Relaxed structures: F-43m ZnSe(110) on Pnma CsPbBr3(010)

6 cells of ZnSe(110) on 2 of CsPbBr3(010), with [1-10] along [101]; the film is strained by +3.8% and −4.6% in the plane and −0.1% along its normal. The learned potential PET-MAD placed the film on the substrate, for up to three pairs of terminations. DFT then relaxed up to 6 Å on each side of the interface, with the rest of the substrate held and the rest of the film rigid, and the same atoms of each slab alone.

The interface (48 Br, 16 Cs, 16 Pb, 60 Se and 60 Zn atoms), relaxed in r2SCAN+rVV10:
200
Lattice="7.9385 8.429 0 -7.9385 8.429 0 0 0 56" pbc="T T F"
Br 3.622 4.257 7.288
Br -7.605 8.458 7.283
Br 0.334 8.458 7.283
Br 3.622 12.686 7.288
Cs -0.029 3.66 7.57
Cs -3.928 7.874 7.57
Cs 4.011 7.874 7.57
Cs -0.029 12.089 7.57
Br -1.514 5.88 9.892
Br -2.453 10.093 9.889
Br 5.485 10.093 9.889
Br -1.514 14.309 9.892
Pb 3.96 4.213 10.21
Pb -7.927 8.424 10.206
Pb 0.011 8.424 10.206
Pb 3.96 12.642 10.21
Br 1.503 2.573 10.679
Br -5.47 6.785 10.679
Br 2.468 6.785 10.679
Br 1.503 11.002 10.679
Br -3.457 4.184 13.242
Cs 0.179 4.796 13.242
Br -0.513 8.398 13.242
Br 7.426 8.398 13.242
Cs -4.148 9.011 13.242
Cs 3.791 9.011 13.242
Br -3.457 12.613 13.242
Cs 0.179 13.225 13.242
Br 1.507 2.561 15.772
Br -5.476 6.776 15.772
Br 2.463 6.776 15.772
Br 1.507 10.99 15.772
Pb 0 0 16.181
Pb -3.969 4.215 16.181
Pb 3.969 4.215 16.181
Pb 0 8.429 16.181
Br -1.507 5.868 16.589
Br -2.463 10.082 16.589
Br 5.476 10.082 16.589
Br -1.507 14.297 16.589
Cs -0.179 3.633 19.12
Br 3.457 4.245 19.12
Cs -3.791 7.847 19.12
Cs 4.148 7.847 19.12
Br -7.426 8.46 19.12
Br 0.513 8.46 19.12
Cs -0.179 12.062 19.12
Br 3.457 12.674 19.12
Br -1.507 5.868 21.651
Br -2.463 10.082 21.651
Br 5.476 10.082 21.651
Br -1.507 14.297 21.651
Pb 0 0 22.059
Pb -3.969 4.215 22.059
Pb 3.969 4.215 22.059
Pb 0 8.429 22.059
Br 1.507 2.561 22.467
Br -5.476 6.776 22.467
Br 2.463 6.776 22.467
Br 1.507 10.99 22.467
Cs -0.022 4.741 24.807
Cs -4.001 8.876 24.885
Cs 3.843 9.046 24.876
Cs 0.24 13.294 24.925
Br -0.424 8.279 25.025
Br -3.287 12.622 24.974
Br -3.551 4.345 25.059
Br 7.328 8.373 25.087
Br 1.692 2.483 26.771
Br 1.728 10.887 27.064
Br -5.774 6.758 27.542
Pb 0.186 0.416 28.023
Pb -3.867 12.449 28.016
Pb 0.358 8.386 28.052
Pb 3.717 12.745 28.114
Br 3.165 7.639 28.314
Br -3.249 9.634 28.462
Br 5.689 10.613 28.464
Br 0.053 5.432 28.614
Br -1.023 12.843 28.653
Se 0.92 2.077 30.539
Se -3.031 6.355 30.487
Se 6.297 7.675 30.55
Se 2.246 12.062 30.622
Zn 1.087 4.505 30.662
Se 3.476 4.875 30.734
Zn 3.956 7.247 30.695
Zn -2.696 8.739 30.736
Se -0.338 9.282 30.712
Zn -0.157 11.721 30.662
Zn -1.431 1.617 30.874
Zn -5.22 5.891 31.207
Zn -2.16 5.377 32.54
Se -2.416 2.918 32.633
Se 0.222 5.693 32.616
Zn 0.562 8.117 32.649
Se 2.94 8.481 32.561
Zn -6.132 9.595 32.586
Se -3.73 9.859 32.627
Zn 3.152 10.924 32.594
Zn -0.894 15.15 32.612
Se -6.446 7.16 32.744
Zn -3.47 12.283 32.681
Se -1.099 12.718 32.663
Zn -1.487 1.819 34.617
Se 0.9 2.19 34.617
Zn 1.148 4.624 34.611
Se 3.536 4.992 34.636
Se -3.069 6.371 34.604
Zn 3.809 7.435 34.608
Se 6.187 7.811 34.632
Zn -2.811 8.804 34.628
Se -0.42 9.186 34.622
Zn -0.161 11.624 34.628
Se 2.224 11.99 34.608
Zn -5.45 5.999 34.66
Se -2.414 2.879 36.611
Zn -2.146 5.319 36.611
Se 0.233 5.689 36.611
Se -6.383 7.093 36.611
Zn 0.5 8.129 36.611
Se 2.879 8.498 36.611
Zn -6.115 9.534 36.611
Se -3.737 9.903 36.611
Zn 3.147 10.938 36.611
Zn -3.469 12.343 36.611
Se -1.09 12.713 36.611
Zn -0.823 15.153 36.611
Zn -1.484 1.807 38.604
Se 0.894 2.176 38.604
Zn 1.162 4.617 38.604
Se 3.54 4.986 38.604
Zn -5.453 6.022 38.604
Se -3.075 6.391 38.604
Zn 3.808 7.426 38.604
Se 6.186 7.796 38.604
Zn -2.807 8.831 38.604
Se -0.429 9.2 38.604
Zn -0.161 11.641 38.604
Se 2.217 12.01 38.604
Se -2.414 2.879 40.596
Zn -2.146 5.319 40.597
Se 0.233 5.689 40.596
Se -6.383 7.093 40.596
Zn 0.5 8.129 40.597
Se 2.879 8.498 40.596
Zn -6.115 9.534 40.597
Se -3.737 9.903 40.596
Zn 3.147 10.938 40.597
Zn -3.469 12.343 40.597
Se -1.09 12.713 40.596
Zn -0.823 15.153 40.597
Zn -1.484 1.807 42.59
Se 0.894 2.176 42.589
Zn 1.162 4.617 42.59
Se 3.54 4.986 42.589
Zn -5.453 6.022 42.59
Se -3.075 6.391 42.589
Zn 3.808 7.426 42.59
Se 6.186 7.796 42.589
Zn -2.807 8.831 42.59
Se -0.429 9.2 42.589
Zn -0.161 11.641 42.59
Se 2.217 12.01 42.589
Se -2.403 2.863 44.597
Zn -2.142 5.307 44.551
Se 0.244 5.673 44.597
Se -6.372 7.077 44.597
Zn 0.504 8.116 44.551
Se 2.89 8.482 44.597
Zn -6.111 9.521 44.551
Se -3.726 9.887 44.597
Zn 3.15 10.926 44.551
Zn -3.465 12.331 44.551
Se -1.08 12.697 44.597
Zn -0.819 15.14 44.551
Se 0.892 2.177 46.543
Se 3.538 4.987 46.543
Se -3.077 6.392 46.543
Se 6.184 7.796 46.543
Se -0.431 9.201 46.543
Se 2.215 12.011 46.543
Zn -1.492 1.821 46.656
Zn 1.154 4.631 46.656
Zn -5.461 6.036 46.656
Zn 3.8 7.441 46.656
Zn -2.815 8.846 46.656
Zn -0.169 11.655 46.656
Zn -1.883 4.991 48.057
Zn 0.764 7.801 48.057
Zn -5.852 9.205 48.057
Zn 3.41 10.61 48.057
Zn -3.206 12.015 48.057
Zn -0.559 14.825 48.057
Se -2.347 2.775 48.718
Se 0.3 5.585 48.718
Se -6.316 6.989 48.718
Se 2.946 8.394 48.718
Se -3.67 9.799 48.718
Se -1.024 12.609 48.718

The strained slab of F-43m ZnSe(110) alone (60 Se and 60 Zn atoms), relaxed in r2SCAN+rVV10:
120
Lattice="7.9385 8.429 0 -7.9385 8.429 0 0 0 32" pbc="T T F"
Se 0.963 2.065 6.882
Se 3.609 4.876 6.882
Se -3.006 6.28 6.883
Se 6.255 7.685 6.882
Se -0.359 9.089 6.881
Se 2.287 11.899 6.882
Zn -1.219 1.471 7.543
Zn 1.428 4.281 7.544
Zn -5.188 5.685 7.544
Zn 4.074 7.091 7.543
Zn -2.541 8.496 7.544
Zn 0.106 11.304 7.545
Zn -2.152 5.326 8.945
Zn 0.494 8.136 8.945
Zn -6.122 9.541 8.945
Zn 3.14 10.945 8.945
Zn -3.476 12.351 8.945
Zn -0.83 15.16 8.945
Se -2.415 2.872 9.057
Se 0.232 5.681 9.057
Se -6.384 7.087 9.057
Se 2.878 8.491 9.057
Se -3.738 9.896 9.057
Se -1.092 12.706 9.058
Zn -1.48 1.788 11.049
Se 0.905 2.154 11.003
Zn 1.166 4.597 11.05
Se 3.551 4.963 11.004
Zn -5.449 6.002 11.05
Se -3.064 6.368 11.003
Zn 3.812 7.407 11.049
Se 6.197 7.774 11.003
Zn -2.803 8.812 11.05
Se -0.417 9.178 11.003
Zn -0.157 11.621 11.049
Se 2.228 11.987 11.003
Se -2.415 2.875 13.011
Zn -2.147 5.316 13.012
Se 0.231 5.685 13.011
Se -6.384 7.09 13.011
Zn 0.499 8.125 13.012
Se 2.877 8.494 13.011
Zn -6.116 9.53 13.012
Se -3.738 9.899 13.011
Zn 3.145 10.935 13.012
Zn -3.47 12.34 13.012
Se -1.092 12.709 13.011
Zn -0.824 15.149 13.012
Zn -1.486 1.803 15.005
Se 0.893 2.173 15.004
Zn 1.161 4.613 15.005
Se 3.539 4.982 15.004
Zn -5.455 6.018 15.005
Se -3.076 6.387 15.004
Zn 3.807 7.423 15.005
Se 6.185 7.792 15.004
Zn -2.809 8.828 15.005
Se -0.43 9.197 15.004
Zn -0.162 11.637 15.005
Se 2.216 12.006 15.004
Se -2.415 2.875 16.997
Zn -2.147 5.316 16.998
Se 0.231 5.685 16.997
Se -6.384 7.09 16.997
Zn 0.499 8.125 16.998
Se 2.877 8.494 16.997
Zn -6.116 9.53 16.998
Se -3.738 9.899 16.997
Zn 3.145 10.935 16.998
Zn -3.47 12.34 16.998
Se -1.092 12.709 16.997
Zn -0.824 15.149 16.998
Zn -1.486 1.803 18.991
Se 0.893 2.173 18.99
Zn 1.161 4.613 18.991
Se 3.539 4.982 18.99
Zn -5.455 6.018 18.991
Se -3.076 6.387 18.99
Zn 3.807 7.423 18.991
Se 6.185 7.792 18.99
Zn -2.809 8.828 18.991
Se -0.43 9.197 18.99
Zn -0.162 11.637 18.991
Se 2.216 12.006 18.99
Se -2.404 2.859 20.998
Zn -2.143 5.303 20.952
Se 0.242 5.669 20.998
Se -6.373 7.074 20.998
Zn 0.503 8.113 20.952
Se 2.888 8.479 20.998
Zn -6.113 9.517 20.952
Se -3.727 9.883 20.998
Zn 3.149 10.922 20.952
Zn -3.466 12.327 20.952
Se -1.081 12.693 20.998
Zn -0.82 15.137 20.952
Se 0.891 2.174 22.944
Se 3.537 4.983 22.944
Se -3.079 6.388 22.944
Se 6.183 7.793 22.944
Se -0.432 9.198 22.944
Se 2.214 12.007 22.944
Zn -1.494 1.818 23.056
Zn 1.153 4.628 23.056
Zn -5.463 6.032 23.056
Zn 3.799 7.437 23.056
Zn -2.817 8.842 23.056
Zn -0.17 11.652 23.056
Zn -1.884 4.987 24.457
Zn 0.762 7.797 24.457
Zn -5.853 9.202 24.457
Zn 3.408 10.607 24.457
Zn -3.207 12.011 24.457
Zn -0.561 14.821 24.457
Se -2.348 2.771 25.119
Se 0.298 5.581 25.119
Se -6.317 6.986 25.119
Se 2.944 8.391 25.119
Se -3.671 9.795 25.119
Se -1.025 12.605 25.119

The interface (48 Br, 16 Cs, 16 Pb, 60 Se and 60 Zn atoms), relaxed in r2SCAN+rVV10:
200
Lattice="7.9385 8.429 0 -7.9385 8.429 0 0 0 56" pbc="T T F"
Br 1.505 2.503 7.409
Br -5.462 6.724 7.409
Br 2.477 6.724 7.409
Br 1.505 10.932 7.409
Pb 0.044 8.354 7.631
Pb -4.011 12.571 7.631
Pb 3.928 12.571 7.631
Pb 0.044 16.783 7.631
Br -1.63 5.936 8.197
Br -2.333 10.151 8.19
Br 5.606 10.151 8.19
Br -1.63 14.365 8.197
Cs -0.17 3.653 10.508
Br 3.457 4.221 10.461
Cs -3.786 7.87 10.507
Cs 4.153 7.87 10.507
Br -7.423 8.433 10.457
Br 0.515 8.433 10.457
Cs -0.171 12.082 10.508
Br 3.457 12.65 10.461
Br -1.507 5.868 13.054
Br -2.463 10.082 13.054
Br 5.476 10.082 13.054
Br -1.507 14.297 13.054
Pb 0 0 13.462
Pb -3.969 4.215 13.462
Pb 3.969 4.215 13.462
Pb 0 8.429 13.462
Br 1.507 2.561 13.87
Br -5.476 6.776 13.87
Br 2.463 6.776 13.87
Br 1.507 10.99 13.87
Br -3.457 4.184 16.401
Cs 0.179 4.796 16.401
Br -0.513 8.398 16.401
Br 7.426 8.398 16.401
Cs -4.148 9.011 16.401
Cs 3.791 9.011 16.401
Br -3.457 12.613 16.401
Cs 0.179 13.225 16.401
Br 1.507 2.561 18.932
Br -5.476 6.776 18.932
Br 2.463 6.776 18.932
Br 1.507 10.99 18.932
Pb 0 0 19.34
Pb -3.969 4.215 19.34
Pb 3.969 4.215 19.34
Pb 0 8.429 19.34
Br -1.507 5.868 19.749
Br -2.463 10.082 19.749
Br 5.476 10.082 19.749
Br -1.507 14.297 19.749
Cs -0.179 3.633 22.28
Br 3.457 4.245 22.28
Cs -3.791 7.847 22.28
Cs 4.148 7.847 22.28
Br -7.426 8.46 22.28
Br 0.513 8.46 22.28
Cs -0.179 12.062 22.28
Br 3.457 12.674 22.28
Br -1.75 5.994 24.6
Br -2.33 10.092 24.727
Br 5.655 10.213 24.677
Br -1.598 14.309 24.949
Br 2.11 6.324 24.974
Br 1.787 2.2 25.147
Pb -0.028 8.317 25.209
Pb 3.869 12.572 25.236
Pb -3.982 12.544 25.283
Pb 0.033 16.749 25.292
Br 1.416 10.975 25.517
Br -5.344 6.834 25.758
Cs -0.26 4.112 27.216
Cs 3.721 8.462 27.231
Cs -3.292 9.086 28.084
Br 0.031 7.54 28.224
Br 7.135 8.451 28.236
Br 4.162 11.819 28.206
Br 3.174 4.127 28.293
Cs 0.87 13.443 28.306
Se -3.192 6.243 30.391
Se 0.787 10.436 30.37
Se -0.558 3.351 30.477
Se 3.385 7.535 30.451
Se -5.837 9.01 30.46
Se -1.862 13.229 30.456
Zn -0.248 0.99 30.638
Zn 3.716 5.17 30.607
Zn 1.065 8.052 30.616
Zn -2.869 3.871 30.656
Zn -1.356 11.034 31.132
Zn -5.325 6.832 31.18
Zn 4.25 8.556 32.444
Zn 1.666 11.345 32.441
Se 2.698 4.024 32.491
Zn 0.301 4.357 32.475
Se 0.068 6.819 32.465
Zn -2.304 7.151 32.456
Se 6.653 8.236 32.483
Zn -5.009 10.036 32.485
Se 4.041 11.027 32.457
Zn -1.045 14.246 32.484
Se -2.611 9.611 32.551
Se 1.352 13.811 32.56
Zn -0.356 0.874 34.482
Se -0.607 3.313 34.497
Zn -2.998 3.666 34.474
Zn 3.617 5.095 34.487
Se -3.244 6.117 34.48
Zn -5.625 6.501 34.531
Se 3.364 7.533 34.491
Zn 0.974 7.886 34.476
Se -5.902 8.935 34.492
Se 0.728 10.334 34.476
Zn -1.655 10.717 34.527
Se -1.932 13.151 34.495
Se 2.698 4.011 36.48
Zn 0.32 4.38 36.48
Se 0.052 6.821 36.48
Zn -2.326 7.19 36.48
Se 6.668 8.226 36.48
Zn 4.289 8.595 36.48
Se -2.594 9.63 36.48
Zn -4.972 10 36.48
Se 4.021 11.035 36.48
Zn 1.643 11.405 36.48
Se 1.375 13.845 36.48
Zn -1.003 14.214 36.48
Zn -0.342 0.868 38.473
Se -0.61 3.309 38.473
Zn -2.988 3.678 38.473
Zn 3.628 5.083 38.473
Se -3.256 6.118 38.473
Zn -5.634 6.488 38.473
Se 3.36 7.523 38.473
Zn 0.981 7.893 38.473
Se -5.902 8.928 38.473
Se 0.714 10.333 38.473
Zn -1.665 10.702 38.473
Se -1.933 13.143 38.473
Se 2.698 4.011 40.465
Zn 0.32 4.38 40.466
Se 0.052 6.821 40.465
Zn -2.326 7.19 40.466
Se 6.668 8.226 40.465
Zn 4.289 8.595 40.466
Se -2.594 9.63 40.465
Zn -4.972 10 40.466
Se 4.021 11.035 40.465
Zn 1.643 11.405 40.466
Se 1.375 13.845 40.465
Zn -1.003 14.214 40.466
Zn -0.342 0.868 42.459
Se -0.61 3.309 42.458
Zn -2.988 3.678 42.459
Zn 3.628 5.083 42.459
Se -3.256 6.118 42.458
Zn -5.634 6.488 42.459
Se 3.36 7.523 42.458
Zn 0.981 7.893 42.459
Se -5.902 8.928 42.458
Se 0.714 10.333 42.458
Zn -1.665 10.702 42.459
Se -1.933 13.143 42.458
Zn 0.324 4.393 44.42
Zn -2.323 7.203 44.42
Zn 4.293 8.607 44.42
Zn -4.969 10.012 44.42
Zn 1.647 11.417 44.42
Zn -1 14.227 44.42
Se 2.709 4.027 44.466
Se 0.063 6.837 44.466
Se 6.678 8.242 44.466
Se -2.583 9.646 44.466
Se 4.032 11.051 44.466
Se 1.386 13.861 44.466
Se -0.612 3.308 46.412
Se -3.258 6.118 46.412
Se 3.358 7.522 46.412
Se -5.904 8.927 46.412
Se 0.711 10.332 46.412
Se -1.935 13.142 46.412
Zn -0.35 0.854 46.525
Zn -2.996 3.664 46.525
Zn 3.62 5.068 46.525
Zn -5.642 6.473 46.525
Zn 0.974 7.878 46.525
Zn -1.673 10.688 46.525
Zn 0.583 4.709 47.926
Zn -2.063 7.519 47.926
Zn 4.552 8.923 47.926
Zn -4.709 10.328 47.926
Zn 1.906 11.733 47.926
Zn -0.74 14.543 47.926
Se 2.765 4.115 48.587
Se 0.119 6.925 48.587
Se 6.734 8.329 48.587
Se -2.527 9.734 48.587
Se 4.088 11.139 48.587
Se 1.442 13.949 48.587
